Relaxed crystal structures

Au8In3Sn (Cm), relaxed in r2SCAN:
{"group": "Cm", "cell": {"a": 10.829, "b": 8.833, "c": 6.886, "beta": 128.11}, "sites": [["Au", "2a", 0, 0, 0], ["Au", "2a", 0.1921, 0, 0.8452], ["Au", "2a", 0.4688, 0, 0.8737], ["Au", "2a", 0.6891, 0, 0.4064], ["Au", "4b", 0.2001, 0.2629, 0.1302], ["Au", "4b", 0.4697, 0.2582, 0.6175], ["In", "2a", 0.9293, 0, 0.3098], ["In", "4b", 0.2775, 0.2722, 0.7612], ["Sn", "2a", 0.4182, 0, 0.3563]]}

Li2BaIn (Pmmn), relaxed in r2SCAN:
{"group": "Pmmn", "origin": 2, "cell": {"a": 4.964, "b": 7.265, "c": 6.684}, "sites": [["Li", "4e", 0.25, 0.0474, 0.0992], ["Ba", "2a", 0.25, 0.25, 0.6112], ["In", "2b", 0.25, 0.75, 0.8106]]}

Li3Au2In3 (R3m), relaxed in r2SCAN:
{"group": "R3m", "cell": {"a": 4.655, "c": 23.022}, "sites": [["Li", "3a", 0, 0, 0], ["Li", "3a", 0, 0, 0.1219], ["Li", "3a", 0, 0, 0.4958], ["Au", "3a", 0, 0, 0.2458], ["Au", "3a", 0, 0, 0.7455], ["In", "3a", 0, 0, 0.3766], ["In", "3a", 0, 0, 0.622], ["In", "3a", 0, 0, 0.8662]]}

Au2CdIn (Pm), relaxed in r2SCAN:
{"group": "Pm", "cell": {"a": 3.505, "b": 4.382, "c": 5.51, "beta": 104.71}, "sites": [["Au", "1a", 0, 0, 0], ["Au", "1b", 0.2016, 0.5, 0.3439], ["Cd", "1a", 0.7417, 0, 0.4696], ["In", "1b", 0.4588, 0.5, 0.8639]]}

LiAg4In3 (P-1), relaxed in r2SCAN:
{"group": "P-1", "cell": {"a": 5.655, "b": 5.993, "c": 9.376, "alpha": 80.83, "beta": 85, "gamma": 75.39}, "sites": [["Li", "2i", 0.0097, 0.4356, 0.2285], ["Ag", "2i", 0.0175, 0.936, 0.2322], ["Ag", "2i", 0.2177, 0.8114, 0.523], ["Ag", "2i", 0.2732, 0.1973, 0.9759], ["Ag", "2i", 0.4799, 0.5575, 0.2703], ["In", "2i", 0.2355, 0.3167, 0.5209], ["In", "2i", 0.2507, 0.6904, 0.9898], ["In", "2i", 0.4724, 0.0638, 0.2618]]}

MgAg8Cd3In4 (Pm-3m), relaxed in r2SCAN:
{"group": "Pm-3m", "cell": {"a": 6.744}, "sites": [["Mg", "1a", 0, 0, 0], ["Cd", "3c", 0, 0.5, 0.5], ["In", "1b", 0.5, 0.5, 0.5], ["In", "3d", 0.5, 0, 0], ["Ag", "8g", 0.2471, 0.2471, 0.2471]]}

Li2CdIn (F-43m), relaxed in r2SCAN:
{"group": "F-43m", "cell": {"a": 6.72}, "sites": [["Li", "4a", 0, 0, 0], ["Li", "4c", 0.25, 0.25, 0.25], ["Cd", "4b", 0.5, 0.5, 0.5], ["In", "4d", 0.75, 0.75, 0.75]]}

SrAg2In (Pnma), relaxed in r2SCAN:
{"group": "Pnma", "cell": {"a": 8.135, "b": 7.437, "c": 6.692}, "sites": [["Sr", "4c", 0.0221, 0.25, 0.156], ["Ag", "8d", 0.1723, 0.0571, 0.5704], ["In", "4c", 0.3667, 0.25, 0.8376]]}
